Relaxed structures: Hf6PdIn2

In Hf6PdIn2, one In atom in 6 was replaced by Cd or Sn. All runs used one cell of 27 atoms, in which the atoms and the lattice relaxed.

Hf6PdIn2 (P-62m), relaxed in r2SCAN:
{"group": "P-62m", "cell": {"a": 8.096, "c": 3.382}, "sites": [["Hf", "3f", 0, 0.6071, 0], ["Hf", "3g", 0, 0.259, 0.5], ["In", "2d", "1/3", "2/3", 0.5], ["Pd", "1a", 0, 0, 0]]}

Hf6PdIn2 (P-62m), relaxed in PBEsol:
{"group": "P-62m", "cell": {"a": 8.039, "c": 3.345}, "sites": [["Hf", "3f", 0, 0.6082, 0], ["Hf", "3g", 0, 0.261, 0.5], ["In", "2d", "1/3", "2/3", 0.5], ["Pd", "1a", 0, 0, 0]]}

Hf6PdIn2 (P-62m), relaxed in HSE06:
{"group": "P-62m", "cell": {"a": 8.121, "c": 3.389}, "sites": [["Hf", "3f", 0, 0.6072, 0], ["Hf", "3g", 0, 0.258, 0.5], ["In", "2d", "1/3", "2/3", 0.5], ["Pd", "1a", 0, 0, 0]]}

Cd substituting for In in Hf6PdIn2 (P-62m), 1 in 6, relaxed in r2SCAN:
{"group": "P-6", "cell": {"a": 8.097, "c": 10.131}, "sites": [["Cd", "1a", 0, 0, 0], ["Hf", "3j", 0.407, 0.3332, 0], ["Hf", "3k", 0.0591, 0.3335, 0.5], ["Hf", "6l", 0.0591, 0.3324, 0.1657], ["Hf", "6l", 0.4067, 0.3328, 0.3325], ["In", "1c", "1/3", "2/3", 0], ["In", "2g", 0, 0, 0.3328], ["In", "2h", "1/3", "2/3", 0.3331], ["Pd", "1f", "2/3", "1/3", 0.5], ["Pd", "2i", "2/3", "1/3", 0.167]]}

Cd substituting for In in Hf6PdIn2 (P-62m), 1 in 6, relaxed in PBEsol:
{"group": "P-6", "cell": {"a": 8.041, "c": 10.008}, "sites": [["Cd", "1a", 0, 0, 0], ["Hf", "3j", 0.4046, 0.3331, 0], ["Hf", "3k", 0.0579, 0.3335, 0.5], ["Hf", "6l", 0.0581, 0.3326, 0.1655], ["Hf", "6l", 0.4048, 0.3329, 0.3323], ["In", "1c", "1/3", "2/3", 0], ["In", "2g", 0, 0, 0.3327], ["In", "2h", "1/3", "2/3", 0.3331], ["Pd", "1f", "2/3", "1/3", 0.5], ["Pd", "2i", "2/3", "1/3", 0.1666]]}

Cd substituting for In in Hf6PdIn2 (P-62m), 1 in 6, relaxed in HSE06:
{"group": "P-6", "cell": {"a": 8.122, "c": 10.16}, "sites": [["Cd", "1a", 0, 0, 0], ["Hf", "3j", 0.408, 0.3332, 0], ["Hf", "3k", 0.059, 0.3332, 0.5], ["Hf", "6l", 0.0593, 0.3327, 0.166], ["Hf", "6l", 0.4075, 0.3327, 0.3324], ["In", "1c", "1/3", "2/3", 0], ["In", "2g", 0, 0, 0.3327], ["In", "2h", "1/3", "2/3", 0.3335], ["Pd", "1f", "2/3", "1/3", 0.5], ["Pd", "2i", "2/3", "1/3", 0.167]]}

Sn substituting for In in Hf6PdIn2 (P-62m), 1 in 6, relaxed in r2SCAN:
{"group": "P-6", "cell": {"a": 8.07, "c": 10.201}, "sites": [["Hf", "3j", 0.4073, 0.3337, 0], ["Hf", "3k", 0.0624, 0.3388, 0.5], ["Hf", "6l", 0.0583, 0.3281, 0.1678], ["Hf", "6l", 0.4089, 0.3342, 0.3338], ["In", "1c", "1/3", "2/3", 0], ["In", "2g", 0, 0, 0.3412], ["In", "2h", "1/3", "2/3", 0.3292], ["Pd", "1f", "2/3", "1/3", 0.5], ["Pd", "2i", "2/3", "1/3", 0.1656], ["Sn", "1a", 0, 0, 0]]}

Sn substituting for In in Hf6PdIn2 (P-62m), 1 in 6, relaxed in PBEsol:
{"group": "P-6", "cell": {"a": 8.013, "c": 10.096}, "sites": [["Hf", "3j", 0.4057, 0.3338, 0], ["Hf", "3k", 0.0614, 0.3387, 0.5], ["Hf", "6l", 0.0572, 0.3283, 0.1676], ["Hf", "6l", 0.407, 0.3341, 0.3339], ["In", "1c", "1/3", "2/3", 0], ["In", "2g", 0, 0, 0.3406], ["In", "2h", "1/3", "2/3", 0.329], ["Pd", "1f", "2/3", "1/3", 0.5], ["Pd", "2i", "2/3", "1/3", 0.1657], ["Sn", "1a", 0, 0, 0]]}

Sn substituting for In in Hf6PdIn2 (P-62m), 1 in 6, relaxed in HSE06:
{"group": "P-6", "cell": {"a": 8.092, "c": 10.222}, "sites": [["Hf", "3j", 0.4079, 0.3334, 0], ["Hf", "3k", 0.0625, 0.339, 0.5], ["Hf", "6l", 0.0582, 0.3276, 0.1679], ["Hf", "6l", 0.4101, 0.3344, 0.3337], ["In", "1c", "1/3", "2/3", 0], ["In", "2g", 0, 0, 0.3421], ["In", "2h", "1/3", "2/3", 0.329], ["Pd", "1f", "2/3", "1/3", 0.5], ["Pd", "2i", "2/3", "1/3", 0.1655], ["Sn", "1a", 0, 0, 0]]}
